Relaxed point defects in K2Sn2O3 (I213)

Each is one defect in a periodic cell, named by the atoms that it adds and removes. Nearby atoms may have rearranged, and its site needn't be the most stable one. Unless it was free, the lattice is the bulk crystal's, which may come from another functional.

One Sn vacancy (K16O24Sn15, charge -2), loosely relaxed in r2SCAN:
55
Lattice="-8.3605 -8.3605 0 -8.3605 0 -8.3605 0 -8.3605 -8.3605" pbc="T T T"
K -15.084 -15.081 -15.089
K -10.326 -10.467 -14.549
O -8.696 -8.394 -14.323
O -12.523 -10.455 -12.723
O -10.454 -12.728 -12.523
Sn -12.508 -12.511 -12.502
Sn -12.554 -8.387 -12.55
Sn -4.24 -8.405 -12.514
O -6.262 -8.233 -12.478
Sn -8.356 -8.433 -12.391
O -8.334 -10.542 -12.234
K -10.521 -10.521 -10.52
K -6.179 -10.395 -10.514
K -14.543 -10.325 -10.465
O -3.987 -8.385 -10.455
O -12.253 -8.334 -10.54
O -12.706 -12.521 -10.45
K -6.198 -6.343 -10.397
K -10.509 -6.178 -10.392
K -10.458 -14.545 -10.32
O -8.375 -14.291 -8.714
O -8.323 -6.237 -8.479
O -14.312 -8.704 -8.386
O -6.248 -8.465 -8.351
Sn -12.381 -8.36 -8.433
Sn -4.202 -8.321 -8.41
Sn -12.516 -4.245 -8.408
Sn -4.187 -4.204 -8.386
O -10.455 -3.984 -8.378
Sn -8.429 -12.366 -8.343
O -10.539 -12.241 -8.322
Sn -8.317 -8.311 -8.321
Sn -8.406 -4.192 -8.315
O -12.464 -6.269 -8.232
O -4.14 -6.275 -8.24
K -1.828 -6.291 -6.556
O -8.229 -12.484 -6.256
K -6.329 -6.327 -6.339
K -10.394 -6.203 -6.342
O -8.242 -4.15 -6.27
K -6.549 -1.838 -6.289
K -10.396 -10.508 -6.174
K -6.338 -10.395 -6.2
O -8.479 -8.354 -6.249
O -4.191 -2.107 -4.332
Sn -8.406 -12.516 -4.236
Sn -8.311 -8.407 -4.204
O -6.263 -8.236 -4.167
O -2.108 -4.328 -4.188
Sn -8.386 -4.191 -4.204
Sn -4.165 -4.165 -4.158
O -8.382 -10.454 -3.981
K -2.191 -2.193 -2.192
O -4.319 -4.184 -2.105
K -6.286 -6.556 -1.842

One interstitial O atom (K16O25Sn16, charge -2), relaxed in r2SCAN:
57
Lattice="-8.3605 -8.3605 0 -8.3605 0 -8.3605 0 -8.3605 -8.3605" pbc="T T T"
Sn -8.341 -8.34 -16.678
O -8.5 -8.504 -14.655
K -14.803 -14.729 -14.61
K -10.313 -10.581 -14.491
O -12.54 -10.447 -12.709
O -10.483 -12.749 -12.565
O -8.362 -6.269 -12.622
Sn -16.673 -12.537 -12.549
Sn -12.53 -12.511 -12.513
Sn -12.547 -8.385 -12.512
Sn -8.403 -8.362 -12.55
Sn -4.264 -8.4 -12.524
O -6.295 -8.325 -12.53
O -8.213 -10.701 -12.409
K -10.436 -10.531 -10.606
K -14.638 -10.369 -10.61
K -6.234 -10.391 -10.575
O -12.684 -12.54 -10.461
O -12.393 -8.362 -10.46
O -4.019 -8.339 -10.475
K -6.3 -6.318 -10.533
K -10.417 -6.217 -10.535
K -10.513 -14.548 -10.379
O -8.359 -6.269 -8.634
O -8.357 -14.628 -8.439
Sn -12.483 -12.576 -8.417
O -10.433 -12.368 -8.405
O -14.646 -8.531 -8.409
O -6.273 -8.497 -8.388
Sn -12.595 -8.327 -8.416
Sn -4.219 -8.318 -8.432
Sn -12.5 -4.223 -8.43
O -10.447 -4.041 -8.384
Sn -8.376 -12.557 -8.319
Sn -8.33 -8.31 -8.347
Sn -8.391 -4.23 -8.343
O -12.569 -6.273 -8.223
O -4.145 -6.27 -8.225
K -6.3 -6.337 -6.382
K -10.413 -6.2 -6.383
O -8.214 -12.393 -6.294
O -8.484 -8.222 -6.309
K -1.912 -6.174 -6.253
O -8.231 -4.324 -6.306
K -10.307 -10.487 -6.144
K -6.407 -10.318 -6.135
K -6.413 -2.049 -6.146
O -4.18 -2.086 -4.344
Sn -8.331 -8.221 -4.234
O -6.233 -8.147 -4.205
Sn -8.384 -4.317 -4.232
O -2.061 -4.207 -4.176
Sn -4.092 -4.133 -4.163
O -8.501 -10.198 -4.047
K -2.12 -2.146 -2.21
O -4.334 -4.201 -2.114
K -6.205 -6.351 -2.015

One interstitial K atom (K17O24Sn16, charge +1), relaxed in r2SCAN:
57
Lattice="-8.3605 -8.3605 0 -8.3605 0 -8.3605 0 -8.3605 -8.3605" pbc="T T T"
Sn -12.531 -12.555 -16.647
Sn -8.322 -8.307 -16.55
K -14.679 -14.664 -14.72
K -10.381 -10.485 -14.47
O -8.587 -8.153 -14.458
O -5.976 -8.284 -12.859
O -12.815 -10.563 -12.676
K -10.432 -6.937 -12.559
Sn -12.528 -12.581 -12.531
O -10.456 -12.543 -12.542
Sn -7.925 -8.534 -12.498
O -8.098 -10.554 -12.431
K -10.525 -10.481 -10.61
O -12.333 -8.197 -10.59
O -12.781 -12.566 -10.504
K -14.723 -10.469 -10.478
K -6.076 -10.422 -10.455
O -4.051 -8.397 -10.463
K -10.526 -14.56 -10.448
K -6.181 -6.369 -10.4
K -10.523 -6.038 -9.911
O -10.427 -12.374 -8.572
O -8.349 -14.621 -8.548
Sn -12.509 -12.542 -8.498
Sn -12.593 -8.316 -8.499
Sn -8.364 -12.545 -8.433
O -14.641 -8.516 -8.352
O -6.279 -8.522 -8.373
Sn -4.229 -8.301 -8.415
O -8.312 -6.24 -8.449
Sn -8.326 -8.306 -8.311
O -4.23 -6.236 -8.291
O -12.548 -6.268 -8.16
Sn -8.39 -4.189 -8.22
O -10.468 -4.018 -8.157
K -2.03 -6.016 -6.82
O -8.324 -12.477 -6.371
K -10.406 -10.553 -6.299
K -6.457 -10.404 -6.276
O -8.495 -8.398 -6.26
K -6.355 -6.373 -6.318
K -10.373 -6.203 -6.277
O -8.127 -4.229 -6.212
K -6.18 -2.121 -6.242
Sn -8.396 -12.513 -4.308
O -4.075 -2.15 -4.321
Sn -12.345 -8.457 -4.158
Sn -8.535 -8.454 -4.204
Sn -4.578 -8.537 -4.21
O -2.082 -4.425 -4.175
Sn -8.383 -4.213 -4.185
O -8.471 -10.504 -4.025
Sn -4.127 -4.161 -4.049
O -6.535 -8.241 -3.915
K -2.127 -2.192 -2.056
K -6.223 -6.316 -1.997
O -4.214 -4.134 -1.989

One interstitial Sn atom (K16O24Sn17, charge +4), loosely relaxed in r2SCAN:
57
Lattice="-8.3605 -8.3605 0 -8.3605 0 -8.3605 0 -8.3605 -8.3605" pbc="T T T"
Sn -12.521 -12.583 -16.645
Sn -8.45 -8.191 -16.453
K -14.71 -14.569 -14.668
K -10.322 -10.496 -14.56
O -8.826 -7.843 -14.198
O -12.448 -10.252 -12.839
O -5.912 -8.224 -12.767
Sn -10.211 -7.182 -12.687
O -10.452 -12.518 -12.566
Sn -12.5 -12.332 -12.617
O -8.104 -10.527 -12.372
Sn -7.817 -8.584 -12.389
O -12.836 -12.354 -10.619
K -10.515 -10.409 -10.602
K -10.571 -14.5 -10.512
O -3.924 -8.51 -10.452
K -6.167 -6.239 -10.452
K -6.006 -10.546 -10.369
K -14.801 -10.359 -10.394
O -12.556 -8.305 -10.344
K -10.595 -6.229 -9.802
O -10.461 -12.268 -8.657
Sn -12.548 -12.432 -8.617
O -8.448 -14.571 -8.546
Sn -8.408 -12.489 -8.473
O -8.29 -6.26 -8.462
O -4.281 -6.142 -8.5
O -6.239 -8.534 -8.431
Sn -8.265 -8.311 -8.385
Sn -4.222 -8.203 -8.433
Sn -12.743 -8.307 -8.254
Sn -8.401 -4.217 -8.248
O -10.474 -4.083 -8.158
O -14.793 -8.449 -8.099
O -12.607 -6.27 -8.018
K -2.218 -5.84 -6.928
O -8.389 -12.409 -6.406
K -10.423 -10.515 -6.432
K -6.367 -6.349 -6.396
K -6.345 -10.343 -6.308
O -8.526 -8.46 -6.343
K -10.372 -6.205 -6.279
O -8.122 -4.19 -6.224
K -6.147 -2.237 -6.223
Sn -8.322 -12.534 -4.387
Sn -8.505 -8.507 -4.324
O -3.941 -2.371 -4.328
O -2.007 -5.124 -4.243
Sn -8.403 -4.225 -4.213
O -6.468 -8.173 -4.098
Sn -3.918 -0.317 -4.104
O -8.553 -10.544 -4.01
Sn -4.493 -8.381 -3.958
Sn -4.131 -4.391 -4.023
O -4.155 -4.307 -2.012
K -2.096 -2.259 -1.956
K -6.318 -6.318 -1.909

One interstitial Sn atom (K16O24Sn17, charge +2), loosely relaxed in r2SCAN:
57
Lattice="-8.3605 -8.3605 0 -8.3605 0 -8.3605 0 -8.3605 -8.3605" pbc="T T T"
K -14.654 -14.609 -14.585
K -10.223 -10.527 -14.602
O -8.472 -7.964 -14.358
O -10.238 -12.779 -12.672
Sn -12.215 -12.742 -12.69
O -12.47 -10.566 -12.704
Sn -12.446 -8.382 -12.565
O -8.248 -10.458 -12.527
Sn -4.176 -8.411 -12.484
O -6.196 -8.13 -12.459
Sn -8.231 -8.388 -12.387
Sn -13.586 -10.703 -10.893
O -12.329 -12.404 -10.581
K -10.178 -10.594 -10.518
K -6.149 -10.408 -10.496
O -12.466 -8.912 -10.475
O -3.907 -8.327 -10.444
K -6.143 -6.293 -10.366
K -10.459 -6.23 -10.386
K -10.353 -14.546 -10.349
K -16.373 -10.04 -10.062
O -8.326 -6.347 -8.572
O -8.227 -14.426 -8.46
Sn -12.395 -12.553 -8.405
O -14.803 -8.489 -8.37
O -6.198 -8.493 -8.421
Sn -8.247 -8.387 -8.391
Sn -4.152 -8.288 -8.408
O -12.483 -6.443 -8.429
Sn -12.506 -4.377 -8.404
O -10.392 -12.318 -8.257
Sn -12.74 -8.456 -8.348
O -4.102 -6.223 -8.285
Sn -8.389 -4.339 -8.312
O -10.459 -4.122 -8.324
Sn -8.325 -12.412 -8.224
Sn -0.093 -8.015 -8.002
K -10.306 -6.344 -6.46
K -6.245 -6.357 -6.433
K -6.272 -10.38 -6.278
O -8.399 -8.342 -6.345
O -8.061 -4.266 -6.298
O -8.149 -12.485 -6.196
K -10.41 -10.435 -6.173
K -2.035 -6.019 -6.241
K -6.324 -2.003 -6.203
Sn -8.215 -8.307 -4.344
O -6.104 -8.335 -4.286
Sn -8.189 -4.163 -4.271
O -4.249 -2.121 -4.288
Sn -8.404 -12.375 -4.183
O -8.584 -10.317 -4.15
O -2.09 -4.313 -4.111
Sn -4.152 -4.178 -4.138
K -2.474 -2.265 -2.154
O -4.363 -4.226 -2.087
K -6.256 -6.364 -2.023

One interstitial Sn atom (K16O24Sn17, charge +3, atomic moments summing to 0.7 μB), loosely relaxed in r2SCAN:
57
Lattice="-8.3605 -8.3605 0 -8.3605 0 -8.3605 0 -8.3605 -8.3605" pbc="T T T"
Sn -12.535 -12.579 -16.638
Sn -8.449 -8.202 -16.415
K -14.7 -14.559 -14.671
K -10.309 -10.47 -14.51
O -8.781 -7.804 -14.167
O -5.85 -8.361 -13.058
O -12.478 -10.294 -12.805
Sn -12.491 -12.364 -12.611
Sn -10.104 -7.16 -12.6
O -10.437 -12.528 -12.541
O -8.125 -10.491 -12.482
Sn -7.701 -8.554 -12.361
O -12.824 -12.376 -10.607
K -10.508 -10.39 -10.603
K -10.574 -14.518 -10.514
O -4.063 -8.473 -10.5
K -6.016 -10.563 -10.369
K -14.785 -10.356 -10.423
O -12.561 -8.3 -10.376
K -6.188 -6.213 -10.41
K -10.616 -6.202 -9.768
Sn -12.544 -12.44 -8.603
O -10.46 -12.285 -8.637
O -8.461 -14.585 -8.535
Sn -8.408 -12.502 -8.468
Sn -4.246 -8.218 -8.461
O -8.295 -6.253 -8.462
O -4.294 -6.149 -8.474
O -6.269 -8.531 -8.402
Sn -8.303 -8.311 -8.354
Sn -12.737 -8.318 -8.289
O -14.796 -8.446 -8.175
Sn -8.414 -4.209 -8.232
O -10.488 -4.063 -8.136
O -12.618 -6.271 -8.033
K -2.224 -5.872 -6.901
O -8.364 -12.397 -6.406
K -10.409 -10.517 -6.414
K -6.37 -6.372 -6.367
K -6.359 -10.343 -6.286
O -8.522 -8.431 -6.299
K -10.372 -6.208 -6.256
O -8.134 -4.241 -6.213
K -6.152 -2.25 -6.25
Sn -8.339 -12.538 -4.379
Sn -8.509 -8.496 -4.269
O -2.014 -5.052 -4.264
O -3.929 -2.348 -4.31
Sn -8.379 -4.19 -4.194
Sn -3.895 -0.282 -4.162
O -6.468 -8.264 -4.073
O -8.584 -10.553 -4.01
Sn -4.474 -8.37 -4.019
Sn -4.116 -4.359 -4.034
O -4.157 -4.289 -2.008
K -2.121 -2.23 -1.961
K -6.326 -6.347 -1.934

One interstitial Sn atom (K16O24Sn17, charge +1, atomic moments summing to 0.5 μB), loosely relaxed in r2SCAN:
57
Lattice="-8.3605 -8.3605 0 -8.3605 0 -8.3605 0 -8.3605 -8.3605" pbc="T T T"
K -14.65 -14.618 -14.609
K -10.256 -10.535 -14.585
O -8.481 -7.974 -14.373
O -10.266 -12.773 -12.699
Sn -12.263 -12.71 -12.67
Sn -12.486 -8.382 -12.572
O -12.367 -10.54 -12.534
O -8.252 -10.455 -12.536
O -6.195 -8.142 -12.48
Sn -8.233 -8.386 -12.4
O -12.347 -12.605 -10.58
Sn -13.462 -10.735 -10.601
K -10.194 -10.586 -10.534
K -6.148 -10.402 -10.513
O -12.466 -8.646 -10.5
O -3.92 -8.355 -10.461
K -10.512 -6.253 -10.379
K -6.103 -6.296 -10.367
K -10.366 -14.556 -10.349
K -16.254 -10.056 -10.132
O -8.335 -6.337 -8.591
O -8.232 -14.43 -8.478
O -14.795 -8.456 -8.351
O -6.205 -8.505 -8.414
Sn -12.722 -8.425 -8.362
Sn -8.255 -8.382 -8.409
Sn -4.147 -8.341 -8.417
O -12.522 -6.382 -8.352
Sn -12.514 -4.33 -8.397
Sn -12.388 -12.587 -8.336
O -10.372 -12.309 -8.299
O -4.042 -6.294 -8.265
Sn -8.39 -4.324 -8.324
O -10.457 -4.109 -8.338
Sn -8.313 -12.411 -8.24
Sn -0.083 -8.027 -8.02
K -6.243 -6.36 -6.454
K -10.332 -6.318 -6.456
O -8.456 -8.35 -6.372
O -8.077 -4.275 -6.303
O -8.15 -12.484 -6.206
K -10.421 -10.448 -6.2
K -6.264 -10.39 -6.204
K -2.028 -6.035 -6.245
K -6.318 -2.017 -6.234
Sn -8.238 -8.305 -4.374
O -6.149 -8.276 -4.372
Sn -8.226 -4.165 -4.275
O -4.245 -2.126 -4.299
Sn -8.41 -12.385 -4.186
O -8.622 -10.322 -4.163
O -2.109 -4.325 -4.131
Sn -4.167 -4.183 -4.145
Sn -4.169 -0.058 -4.141
K -2.43 -2.265 -2.169
O -4.359 -4.214 -2.084
K -6.223 -6.379 -2.038

O in place of one K atom (K15O25Sn16, charge +1), loosely relaxed in r2SCAN:
56
Lattice="-8.3605 -8.3605 0 -8.3605 0 -8.3605 0 -8.3605 -8.3605" pbc="T T T"
Sn -8.33 -8.354 -16.668
K -10.501 -10.531 -14.659
O -8.571 -8.546 -14.646
O -10.86 -12.895 -12.811
O -12.734 -10.47 -12.83
Sn -8.705 -12.587 -12.655
Sn -8.301 -8.512 -12.627
O -6.272 -8.673 -12.485
Sn -12.603 -8.397 -12.493
O -14.719 -12.893 -12.43
O -8.608 -10.576 -12.41
Sn -12.738 -12.379 -12.345
K -6.186 -10.523 -10.555
O -12.449 -8.508 -10.465
O -3.989 -8.397 -10.5
K -10.56 -14.627 -10.423
O -12.692 -12.507 -10.386
K -10.529 -10.474 -10.433
K -14.623 -10.384 -10.423
K -6.224 -6.437 -10.447
K -10.477 -6.348 -10.377
O -8.335 -6.299 -8.572
O -8.488 -14.675 -8.509
Sn -8.384 -12.65 -8.471
O -6.264 -8.52 -8.474
Sn -4.205 -8.363 -8.464
Sn -12.487 -4.289 -8.478
O -10.428 -12.389 -8.434
O -14.662 -8.562 -8.425
Sn -12.644 -8.332 -8.392
Sn -8.302 -8.342 -8.386
O -12.454 -6.312 -8.423
O -10.447 -4.062 -8.392
Sn -8.416 -4.256 -8.347
Sn -4.096 -4.274 -8.333
O -4.13 -6.315 -8.245
O -8.264 -12.231 -6.458
K -10.467 -6.322 -6.473
K -10.379 -10.393 -6.426
K -6.269 -10.298 -6.407
K -6.317 -6.335 -6.412
O -8.433 -8.387 -6.323
K -1.924 -6.299 -6.345
O -8.274 -4.267 -6.281
K -6.353 -2.095 -6.232
Sn -8.211 -12.266 -4.512
O -3.845 -2.123 -4.394
Sn -8.298 -8.325 -4.285
O -6.267 -8.094 -4.216
Sn -3.814 -4.151 -4.18
Sn -4.254 -0.084 -4.182
O -1.66 -4.547 -3.997
O -8.255 -10.383 -3.931
O -4.239 -4.213 -2.196
K -2.059 -2.115 -2.116
K -6.222 -6.368 -1.984

O in place of one K atom (K15O25Sn16, charge -1), loosely relaxed in r2SCAN:
56
Lattice="-8.3605 -8.3605 0 -8.3605 0 -8.3605 0 -8.3605 -8.3605" pbc="T T T"
O -8.462 -8.563 -14.743
K -10.327 -10.608 -14.628
O -12.519 -10.497 -12.792
Sn -8.281 -8.416 -12.704
O -10.447 -12.747 -12.614
Sn -12.563 -8.451 -12.559
Sn -12.495 -12.551 -12.541
O -6.261 -8.326 -12.463
O -8.34 -10.472 -12.405
O -8.05 -4.721 -11.072
K -10.476 -10.557 -10.59
K -14.599 -10.524 -10.596
K -6.179 -10.385 -10.556
K -10.475 -14.585 -10.453
O -12.587 -12.556 -10.478
O -12.323 -8.463 -10.531
O -3.977 -8.377 -10.505
K -10.37 -6.194 -10.485
K -6.159 -6.37 -10.443
O -8.408 -14.67 -8.59
O -14.594 -8.577 -8.585
Sn -12.563 -8.335 -8.481
Sn -4.16 -8.35 -8.457
O -12.378 -6.306 -8.467
Sn -12.432 -4.272 -8.467
Sn -12.408 -12.603 -8.44
O -10.343 -12.398 -8.415
O -6.213 -8.539 -8.383
Sn -16.619 -8.355 -8.406
Sn -8.269 -8.344 -8.379
O -8.305 -6.31 -8.43
Sn -8.303 -4.25 -8.379
O -10.367 -4.046 -8.419
Sn -8.3 -12.661 -8.332
O -4.103 -6.297 -8.249
K -10.465 -10.455 -6.364
K -6.301 -6.362 -6.396
K -1.957 -6.34 -6.446
K -10.363 -6.22 -6.436
O -8.109 -12.529 -6.257
K -6.275 -10.442 -6.28
O -8.486 -8.457 -6.337
O -8.17 -4.231 -6.252
K -6.325 -2.025 -6.307
O -2.226 -4.397 -4.525
Sn -8.645 -12.357 -4.371
O -4.143 -2.083 -4.43
Sn -8.319 -8.359 -4.298
O -6.27 -8.294 -4.221
Sn -8.382 -4.165 -4.232
Sn -4.242 -4.12 -4.212
Sn -4.233 -0.025 -4.207
O -8.476 -10.402 -4.054
O -4.223 -4.123 -2.167
K -6.152 -6.378 -2.057
K -2.162 -2.155 -2.15

O in place of one K atom (K15O25Sn16, charge -3), loosely relaxed in r2SCAN:
56
Lattice="-8.3605 -8.3605 0 -8.3605 0 -8.3605 0 -8.3605 -8.3605" pbc="T T T"
Sn -16.621 -16.319 -16.241
O -8.337 -9.424 -14.708
K -10.455 -10.706 -14.51
O -8.071 -6.885 -14.463
Sn -8.263 -8.348 -12.969
O -12.564 -10.455 -12.7
O -10.526 -12.792 -12.555
Sn -12.569 -12.536 -12.53
Sn -12.57 -8.404 -12.477
Sn -4.227 -8.379 -12.518
O -6.235 -8.408 -12.428
O -8.261 -10.747 -12.201
K -10.421 -10.458 -10.644
K -6.229 -10.352 -10.552
O -12.793 -12.559 -10.49
K -14.62 -10.326 -10.473
K -6.255 -6.392 -10.492
O -12.383 -8.433 -10.436
O -3.988 -8.345 -10.449
K -10.453 -6.253 -10.429
K -10.456 -14.578 -10.34
O -8.308 -14.265 -8.794
O -8.326 -6.262 -8.602
Sn -12.521 -12.535 -8.471
O -10.5 -12.223 -8.467
O -14.654 -8.425 -8.466
Sn -8.374 -12.321 -8.378
O -6.28 -8.474 -8.371
Sn -12.639 -8.293 -8.365
Sn -4.206 -8.296 -8.411
O -12.345 -6.273 -8.367
Sn -12.484 -4.252 -8.402
O -10.425 -4.012 -8.378
Sn -8.337 -8.314 -8.338
Sn -8.371 -4.209 -8.289
O -4.178 -6.236 -8.247
K -2.084 -5.924 -6.42
O -8.417 -12.108 -6.339
O -8.479 -8.317 -6.272
K -6.323 -6.376 -6.348
K -10.398 -6.24 -6.35
O -8.232 -4.415 -6.266
K -10.414 -10.396 -6.233
K -6.332 -10.338 -6.217
K -6.191 -2.263 -6.125
Sn -8.329 -12.519 -4.363
O -4.021 -2.083 -4.316
Sn -8.327 -8.398 -4.201
O -6.269 -8.212 -4.183
Sn -8.414 -4.33 -4.182
O -2.039 -4.371 -4.115
Sn -4.073 -4.127 -4.112
O -8.338 -10.44 -3.958
O -4.321 -4.134 -2.087
K -2.077 -2.122 -2.116
K -6.22 -6.358 -1.989

O in place of one K atom (K15O25Sn16, charge -2, atomic moments summing to 0.7 μB), loosely relaxed in r2SCAN:
56
Lattice="-8.3605 -8.3605 0 -8.3605 0 -8.3605 0 -8.3605 -8.3605" pbc="T T T"
O -8.48 -8.512 -14.721
K -10.317 -10.594 -14.619
O -12.523 -10.491 -12.783
Sn -8.261 -8.391 -12.688
O -10.45 -12.734 -12.592
Sn -12.507 -12.555 -12.587
Sn -8.387 -12.518 -12.559
Sn -12.547 -8.439 -12.566
O -6.236 -8.376 -12.47
O -8.4 -10.45 -12.41
K -14.623 -10.518 -10.594
K -10.511 -10.544 -10.598
K -6.167 -10.424 -10.581
K -10.509 -14.612 -10.475
O -12.673 -12.596 -10.533
O -12.33 -8.432 -10.531
O -3.958 -8.441 -10.51
K -6.27 -6.3 -10.496
K -10.388 -6.165 -10.456
O -8.178 -4.239 -10.547
O -8.43 -14.692 -8.645
O -14.603 -8.569 -8.558
Sn -12.458 -12.626 -8.494
Sn -8.348 -12.641 -8.451
O -10.417 -12.42 -8.534
Sn -4.185 -8.37 -8.473
Sn -12.569 -8.338 -8.477
O -8.308 -6.299 -8.452
Sn -12.456 -4.279 -8.454
O -6.241 -8.558 -8.433
Sn -16.636 -8.365 -8.396
Sn -8.292 -8.335 -8.384
O -12.373 -6.313 -8.427
Sn -8.338 -4.228 -8.421
O -10.406 -4.045 -8.35
O -4.134 -6.318 -8.289
O -8.292 -12.383 -6.456
K -6.319 -6.348 -6.406
K -10.329 -6.21 -6.411
K -1.905 -6.229 -6.435
K -10.346 -10.565 -6.301
K -6.331 -10.468 -6.286
O -8.476 -8.401 -6.345
K -6.337 -2.061 -6.291
O -8.152 -4.278 -6.204
O -4.137 -2.125 -4.448
Sn -8.368 -12.557 -4.319
Sn -8.288 -8.456 -4.302
O -2.082 -4.376 -4.332
O -8.321 -10.486 -4.195
O -6.237 -8.225 -4.246
Sn -4.117 -4.172 -4.212
Sn -4.203 -0.069 -4.206
O -4.242 -4.162 -2.157
K -2.024 -2.278 -2.237
K -6.16 -6.377 -2.054

O in place of one Sn atom (K16O25Sn15, charge -2), loosely relaxed in r2SCAN:
56
Lattice="-8.3605 -8.3605 0 -8.3605 0 -8.3605 0 -8.3605 -8.3605" pbc="T T T"
K -15.142 -15.139 -15.155
K -10.335 -10.499 -14.555
O -8.709 -8.461 -14.267
O -12.503 -10.476 -12.719
O -10.454 -12.739 -12.532
Sn -12.503 -12.528 -12.475
Sn -12.533 -8.411 -12.546
Sn -4.262 -8.419 -12.495
O -6.276 -8.247 -12.439
Sn -8.362 -8.476 -12.34
O -8.321 -10.588 -12.149
K -10.538 -10.556 -10.523
K -6.163 -10.42 -10.486
O -12.237 -8.364 -10.534
K -10.49 -14.536 -10.351
O -12.673 -12.501 -10.414
K -14.549 -10.342 -10.443
O -4.009 -8.39 -10.439
K -6.204 -6.348 -10.376
K -10.5 -6.196 -10.373
O -8.126 -13.824 -9.188
O -8.655 -15.102 -8.656
O -8.294 -6.227 -8.464
Sn -12.313 -8.398 -8.415
Sn -4.206 -8.326 -8.393
Sn -12.533 -4.29 -8.399
O -10.472 -4.016 -8.372
O -14.228 -8.801 -8.334
O -6.253 -8.492 -8.321
Sn -8.325 -8.311 -8.323
Sn -8.415 -4.183 -8.32
Sn -4.208 -4.215 -8.349
O -10.548 -12.27 -8.218
Sn -8.5 -12.093 -8.195
O -12.461 -6.311 -8.219
O -4.186 -6.277 -8.227
K -1.873 -6.357 -6.509
O -8.49 -8.368 -6.251
K -6.346 -6.338 -6.322
K -10.386 -6.21 -6.328
O -8.247 -4.125 -6.282
O -8.239 -12.664 -6.249
K -6.297 -10.393 -6.155
K -6.562 -1.858 -6.248
K -10.474 -10.473 -6.076
O -4.215 -2.13 -4.286
Sn -8.306 -8.433 -4.209
O -6.25 -8.295 -4.182
O -2.115 -4.335 -4.163
Sn -8.377 -4.224 -4.206
Sn -0.058 -4.199 -4.212
Sn -4.178 -4.194 -4.138
O -8.387 -10.495 -4.046
K -2.189 -2.189 -2.163
O -4.325 -4.228 -2.092
K -6.21 -6.725 -1.86

O in place of one Sn atom (K16O25Sn15, charge -4), loosely relaxed in r2SCAN:
56
Lattice="-8.3605 -8.3605 0 -8.3605 0 -8.3605 0 -8.3605 -8.3605" pbc="T T T"
K -15.034 -15.066 -15.034
K -10.339 -10.481 -14.538
O -8.672 -8.436 -14.388
O -12.487 -10.453 -12.717
Sn -8.412 -12.558 -12.489
Sn -12.59 -8.382 -12.503
Sn -4.275 -8.396 -12.517
O -10.475 -12.73 -12.443
Sn -12.525 -12.493 -12.411
Sn -8.41 -8.408 -12.439
O -6.31 -8.223 -12.449
O -8.373 -10.519 -12.226
K -10.542 -10.529 -10.492
K -6.186 -10.381 -10.517
O -4.043 -8.359 -10.474
O -12.267 -8.331 -10.49
O -12.737 -12.42 -10.365
K -6.169 -6.323 -10.377
K -10.503 -6.153 -10.385
K -14.744 -10.163 -10.286
K -10.235 -14.745 -10.196
O -8.254 -14.118 -8.631
O -8.299 -6.192 -8.564
Sn -8.306 -8.335 -8.529
O -6.198 -8.445 -8.383
Sn -12.226 -8.332 -8.382
Sn -4.178 -8.329 -8.422
Sn -12.5 -4.233 -8.375
O -10.442 -3.965 -8.354
Sn -8.392 -4.18 -8.266
Sn -4.175 -4.214 -8.316
O -10.535 -12.192 -8.228
Sn -8.411 -12.23 -8.204
O -12.418 -6.25 -8.178
O -4.064 -6.283 -8.233
O -14.112 -8.76 -8.122
O -8.529 -8.48 -6.576
K -1.778 -6.285 -6.556
K -6.482 -6.482 -6.296
K -10.275 -6.307 -6.282
O -8.188 -12.597 -6.16
O -8.28 -4.227 -6.2
K -6.559 -1.905 -6.199
K -10.359 -10.418 -6.082
K -6.456 -10.259 -6.116
O -4.239 -2.101 -4.318
O -2.131 -4.351 -4.171
Sn -0.06 -4.12 -4.153
O -8.421 -10.452 -4.129
O -6.274 -8.249 -4.143
Sn -4.177 -4.162 -4.117
Sn -8.414 -8.345 -3.972
O -4.323 -4.167 -2.063
K -2.056 -2.051 -2.078
O -8.543 -8.52 -1.995
K -6.402 -6.792 -1.694

O in place of one Sn atom (K16O25Sn15, charge -1, atomic moments summing to 0.8 μB), loosely relaxed in r2SCAN:
56
Lattice="-8.3605 -8.3605 0 -8.3605 0 -8.3605 0 -8.3605 -8.3605" pbc="T T T"
K -15.109 -15.13 -15.116
K -10.333 -10.496 -14.553
O -8.724 -8.424 -14.208
O -12.505 -10.479 -12.722
Sn -12.545 -8.418 -12.557
O -10.46 -12.742 -12.535
Sn -12.512 -12.529 -12.482
Sn -4.26 -8.429 -12.479
O -6.275 -8.242 -12.422
Sn -8.327 -8.52 -12.297
O -8.302 -10.608 -12.134
K -10.566 -10.569 -10.546
K -6.133 -10.456 -10.473
O -12.232 -8.352 -10.547
K -10.513 -14.538 -10.354
O -12.691 -12.503 -10.42
K -14.555 -10.335 -10.433
O -3.991 -8.389 -10.432
K -6.206 -6.331 -10.381
K -10.502 -6.183 -10.396
O -8.141 -13.764 -9.249
O -8.615 -15.024 -8.666
O -8.331 -6.272 -8.481
Sn -12.29 -8.377 -8.444
Sn -4.221 -8.318 -8.393
Sn -12.514 -4.29 -8.395
Sn -4.223 -4.211 -8.359
O -10.456 -4.008 -8.371
O -14.195 -8.792 -8.307
O -6.271 -8.528 -8.341
Sn -8.324 -8.332 -8.323
Sn -8.413 -4.223 -8.313
O -10.562 -12.256 -8.223
Sn -8.534 -12.047 -8.201
O -12.443 -6.312 -8.217
O -4.206 -6.271 -8.226
K -1.886 -6.341 -6.505
O -8.229 -12.623 -6.273
O -8.511 -8.397 -6.273
K -6.345 -6.349 -6.314
K -10.392 -6.22 -6.315
O -8.237 -4.141 -6.275
K -6.287 -10.411 -6.157
K -6.54 -1.873 -6.234
K -10.496 -10.477 -6.062
O -4.222 -2.131 -4.278
Sn -8.308 -8.443 -4.224
O -6.259 -8.294 -4.18
O -2.116 -4.339 -4.187
Sn -8.392 -4.242 -4.203
Sn -0.065 -4.192 -4.231
Sn -4.178 -4.196 -4.136
O -8.384 -10.497 -4.028
K -2.185 -2.197 -2.16
O -4.308 -4.238 -2.088
K -6.192 -6.706 -1.86
